Relaxed structures: YGaO3

In YGaO3, one Ga atom in 8 was replaced by Al or Zn. All runs used one cell of 40 atoms, in which the atoms and the lattice relaxed.

YGaO3 (Pnma), relaxed in r2SCAN0:
{"group": "Pnma", "cell": {"a": 5.497, "b": 7.494, "c": 5.228}, "sites": [["Ga", "4a", 0, 0, 0], ["O", "4c", 0.0341, 0.75, 0.1037], ["O", "8d", 0.1976, 0.5535, 0.6958], ["Y", "4c", 0.0663, 0.25, 0.4826]]}

Al substituting for Ga in YGaO3 (Pnma), 1 in 8, relaxed in r2SCAN:
{"group": "P-1", "cell": {"a": 7.61, "b": 7.611, "c": 9.172, "alpha": 113.21, "beta": 113.22, "gamma": 92.82}, "sites": [["Al", "1a", 0, 0, 0], ["Ga", "1c", 0, 0.5, 0], ["Ga", "1d", 0.5, 0, 0], ["Ga", "1e", 0.5, 0.5, 0], ["Ga", "2i", 0.2496, 0.25, 0.4992], ["Ga", "2i", 0.2505, 0.7498, 0.4998], ["O", "2i", 0.0256, 0.222, 0.5525], ["O", "2i", 0.0259, 0.7304, 0.9484], ["O", "2i", 0.0882, 0.0571, 0.2439], ["O", "2i", 0.169, 0.472, 0.4454], ["O", "2i", 0.194, 0.6593, 0.2492], ["O", "2i", 0.2211, 0.4201, 0.9449], ["O", "2i", 0.2696, 0.0765, 0.0501], ["O", "2i", 0.3072, 0.8397, 0.7504], ["O", "2i", 0.3298, 0.0275, 0.5522], ["O", "2i", 0.4106, 0.446, 0.7501], ["O", "2i", 0.4734, 0.2756, 0.4448], ["O", "2i", 0.4748, 0.7769, 0.0545], ["Y", "2i", 0.1491, 0.5844, 0.7512], ["Y", "2i", 0.1646, 0.0988, 0.75], ["Y", "2i", 0.3312, 0.3963, 0.2479], ["Y", "2i", 0.3496, 0.9173, 0.2495]]}

Al substituting for Ga in YGaO3 (Pnma), 1 in 8, relaxed in PBEsol:
{"group": "P-1", "cell": {"a": 7.599, "b": 7.599, "c": 9.15, "alpha": 113.13, "beta": 113.13, "gamma": 93.05}, "sites": [["Al", "1a", 0, 0, 0], ["Ga", "1c", 0, 0.5, 0], ["Ga", "1d", 0.5, 0, 0], ["Ga", "1e", 0.5, 0.5, 0], ["Ga", "2i", 0.2496, 0.2499, 0.4993], ["Ga", "2i", 0.2505, 0.7498, 0.4998], ["O", "2i", 0.0263, 0.2215, 0.5542], ["O", "2i", 0.0263, 0.7299, 0.9469], ["O", "2i", 0.0874, 0.0548, 0.2439], ["O", "2i", 0.1669, 0.4711, 0.4437], ["O", "2i", 0.1968, 0.6602, 0.2492], ["O", "2i", 0.2201, 0.4179, 0.9433], ["O", "2i", 0.2703, 0.0784, 0.0513], ["O", "2i", 0.3044, 0.8387, 0.7504], ["O", "2i", 0.3319, 0.0284, 0.5538], ["O", "2i", 0.4116, 0.4489, 0.7501], ["O", "2i", 0.4726, 0.2759, 0.443], ["O", "2i", 0.4743, 0.7776, 0.0562], ["Y", "2i", 0.1494, 0.5825, 0.7513], ["Y", "2i", 0.1663, 0.0982, 0.75], ["Y", "2i", 0.3293, 0.3965, 0.2477], ["Y", "2i", 0.3493, 0.9192, 0.2495]]}

Al substituting for Ga in YGaO3 (Pnma), 1 in 8, relaxed in HSE06:
{"group": "P-1", "cell": {"a": 7.601, "b": 7.601, "c": 9.161, "alpha": 113.19, "beta": 113.22, "gamma": 92.86}, "sites": [["Al", "1a", 0, 0, 0], ["Ga", "1c", 0, 0.5, 0], ["Ga", "1d", 0.5, 0, 0], ["Ga", "1e", 0.5, 0.5, 0], ["Ga", "2i", 0.2498, 0.2501, 0.4994], ["Ga", "2i", 0.2505, 0.7499, 0.4998], ["O", "2i", 0.0257, 0.7298, 0.9475], ["O", "2i", 0.0262, 0.2222, 0.5534], ["O", "2i", 0.0882, 0.0557, 0.2439], ["O", "2i", 0.1683, 0.4718, 0.4445], ["O", "2i", 0.1956, 0.6592, 0.2492], ["O", "2i", 0.2207, 0.4194, 0.9439], ["O", "2i", 0.2698, 0.0772, 0.0507], ["O", "2i", 0.3056, 0.8397, 0.7504], ["O", "2i", 0.3305, 0.0278, 0.5531], ["O", "2i", 0.4108, 0.4478, 0.7502], ["O", "2i", 0.4727, 0.2752, 0.4437], ["O", "2i", 0.475, 0.7775, 0.0554], ["Y", "2i", 0.1492, 0.5841, 0.7513], ["Y", "2i", 0.1649, 0.0987, 0.7501], ["Y", "2i", 0.3305, 0.396, 0.2477], ["Y", "2i", 0.3494, 0.9178, 0.2493]]}

Al substituting for Ga in YGaO3 (Pnma), 1 in 8, relaxed in r2SCAN0:
{"group": "P-1", "cell": {"a": 7.562, "b": 7.563, "c": 9.116, "alpha": 113.25, "beta": 113.26, "gamma": 92.74}, "sites": [["Al", "1a", 0, 0, 0], ["Ga", "1c", 0, 0.5, 0], ["Ga", "1d", 0.5, 0, 0], ["Ga", "1e", 0.5, 0.5, 0], ["Ga", "2i", 0.2498, 0.2501, 0.4993], ["Ga", "2i", 0.2505, 0.7499, 0.4998], ["O", "2i", 0.0252, 0.2223, 0.5518], ["O", "2i", 0.0257, 0.7305, 0.9491], ["O", "2i", 0.0889, 0.0585, 0.2442], ["O", "2i", 0.1699, 0.4725, 0.4463], ["O", "2i", 0.1927, 0.6588, 0.2492], ["O", "2i", 0.2215, 0.4211, 0.9457], ["O", "2i", 0.2697, 0.0757, 0.0494], ["O", "2i", 0.3085, 0.8403, 0.7504], ["O", "2i", 0.3288, 0.0272, 0.5514], ["O", "2i", 0.4101, 0.4447, 0.7501], ["O", "2i", 0.4738, 0.2755, 0.4457], ["O", "2i", 0.4749, 0.7764, 0.0537], ["Y", "2i", 0.149, 0.5851, 0.7512], ["Y", "2i", 0.164, 0.099, 0.7501], ["Y", "2i", 0.3318, 0.3961, 0.2479], ["Y", "2i", 0.3497, 0.9167, 0.2494]]}

Zn substituting for Ga in YGaO3 (Pnma), 1 in 8, spin-polarized, relaxed in r2SCAN:
{"group": "P-1", "cell": {"a": 7.632, "b": 7.693, "c": 9.182, "alpha": 113.35, "beta": 112.82, "gamma": 93.44}, "sites": [["Ga", "1c", 0, 0.5, 0], ["Ga", "1d", 0.5, 0, 0], ["Ga", "1e", 0.5, 0.5, 0], ["Ga", "2i", 0.2494, 0.7503, 0.5008], ["Ga", "2i", 0.2498, 0.25, 0.5023], ["O", "2i", 0.0288, 0.8331, 0.5563], ["O", "2i", 0.0546, 0.5896, 0.2529], ["O", "2i", 0.0853, 0.7686, 0.0552], ["O", "2i", 0.1633, 0.1995, 0.2542], ["O", "2i", 0.2235, 0.5266, 0.5559], ["O", "2i", 0.2256, 0.0285, 0.9452], ["O", "2i", 0.2773, 0.9735, 0.4459], ["O", "2i", 0.2784, 0.4696, 0.0537], ["O", "2i", 0.3383, 0.3036, 0.7502], ["O", "2i", 0.4188, 0.7237, 0.9467], ["O", "2i", 0.4457, 0.91, 0.7504], ["O", "2i", 0.472, 0.6686, 0.4455], ["Y", "2i", 0.0778, 0.1513, 0.7512], ["Y", "2i", 0.0988, 0.6697, 0.7522], ["Y", "2i", 0.4005, 0.831, 0.2497], ["Y", "2i", 0.4191, 0.3506, 0.2501], ["Zn", "1a", 0, 0, 0]]}

Zn substituting for Ga in YGaO3 (Pnma), 1 in 8, spin-polarized, relaxed in PBEsol:
{"group": "P-1", "cell": {"a": 7.622, "b": 7.671, "c": 9.158, "alpha": 113.24, "beta": 112.78, "gamma": 93.57}, "sites": [["Ga", "1c", 0, 0.5, 0], ["Ga", "1d", 0.5, 0, 0], ["Ga", "1e", 0.5, 0.5, 0], ["Ga", "2i", 0.2492, 0.7503, 0.5004], ["Ga", "2i", 0.2499, 0.2503, 0.5023], ["O", "2i", 0.0298, 0.8348, 0.5576], ["O", "2i", 0.0517, 0.5889, 0.2522], ["O", "2i", 0.0866, 0.7703, 0.0558], ["O", "2i", 0.1643, 0.2025, 0.2548], ["O", "2i", 0.2233, 0.5276, 0.5576], ["O", "2i", 0.2257, 0.0288, 0.9441], ["O", "2i", 0.2775, 0.9728, 0.444], ["O", "2i", 0.2787, 0.4696, 0.0554], ["O", "2i", 0.3373, 0.3007, 0.7501], ["O", "2i", 0.4167, 0.7224, 0.9455], ["O", "2i", 0.4482, 0.9109, 0.7501], ["O", "2i", 0.4707, 0.6665, 0.4435], ["Y", "2i", 0.0767, 0.1509, 0.7514], ["Y", "2i", 0.0988, 0.6717, 0.7523], ["Y", "2i", 0.4009, 0.8294, 0.2498], ["Y", "2i", 0.4203, 0.3497, 0.2501], ["Zn", "1a", 0, 0, 0]]}

Zn substituting for Ga in YGaO3 (Pnma), 1 in 8, spin-polarized, relaxed in HSE06:
{"group": "P-1", "cell": {"a": 7.623, "b": 7.689, "c": 9.17, "alpha": 113.02, "beta": 113.13, "gamma": 93.45}, "sites": [["Ga", "1c", 0, 0.5, 0], ["Ga", "1d", 0.5, 0, 0], ["Ga", "1e", 0.5, 0.5, 0], ["Ga", "2i", 0.2514, 0.7508, 0.501], ["Ga", "2i", 0.2528, 0.2526, 0.5024], ["O", "2i", 0.0274, 0.2232, 0.555], ["O", "2i", 0.0295, 0.7112, 0.9431], ["O", "2i", 0.0902, 0.0521, 0.2528], ["O", "2i", 0.1682, 0.4723, 0.4451], ["O", "2i", 0.2001, 0.6639, 0.2534], ["O", "2i", 0.2249, 0.415, 0.9455], ["O", "2i", 0.2802, 0.0844, 0.0561], ["O", "2i", 0.3031, 0.8407, 0.7507], ["O", "2i", 0.3327, 0.0296, 0.5564], ["O", "2i", 0.4119, 0.448, 0.7501], ["O", "2i", 0.4713, 0.2761, 0.4422], ["O", "2i", 0.4726, 0.7782, 0.0543], ["Y", "2i", 0.1507, 0.5808, 0.7501], ["Y", "2i", 0.1698, 0.1009, 0.7498], ["Y", "2i", 0.3259, 0.4008, 0.2488], ["Y", "2i", 0.3471, 0.9173, 0.2481], ["Zn", "1a", 0, 0, 0]]}

Zn substituting for Ga in YGaO3 (Pnma), 1 in 8, spin-polarized, relaxed in r2SCAN0:
{"group": "P-1", "cell": {"a": 7.583, "b": 7.652, "c": 9.12, "alpha": 113.07, "beta": 113.18, "gamma": 93.39}, "sites": [["Ga", "1c", 0, 0.5, 0], ["Ga", "1d", 0.5, 0, 0], ["Ga", "1e", 0.5, 0.5, 0], ["Ga", "2i", 0.2515, 0.7509, 0.5011], ["Ga", "2i", 0.2528, 0.2525, 0.5023], ["O", "2i", 0.0261, 0.2227, 0.5528], ["O", "2i", 0.0304, 0.7126, 0.945], ["O", "2i", 0.0902, 0.055, 0.2518], ["O", "2i", 0.1698, 0.473, 0.4469], ["O", "2i", 0.1968, 0.6632, 0.2533], ["O", "2i", 0.2253, 0.4163, 0.9471], ["O", "2i", 0.2786, 0.0827, 0.054], ["O", "2i", 0.3065, 0.8415, 0.751], ["O", "2i", 0.3311, 0.029, 0.5544], ["O", "2i", 0.4116, 0.445, 0.7502], ["O", "2i", 0.4721, 0.7769, 0.0524], ["O", "2i", 0.4723, 0.2761, 0.4437], ["Y", "2i", 0.1509, 0.5816, 0.7502], ["Y", "2i", 0.1688, 0.1009, 0.7497], ["Y", "2i", 0.3266, 0.4005, 0.2487], ["Y", "2i", 0.3469, 0.9163, 0.2478], ["Zn", "1a", 0, 0, 0]]}
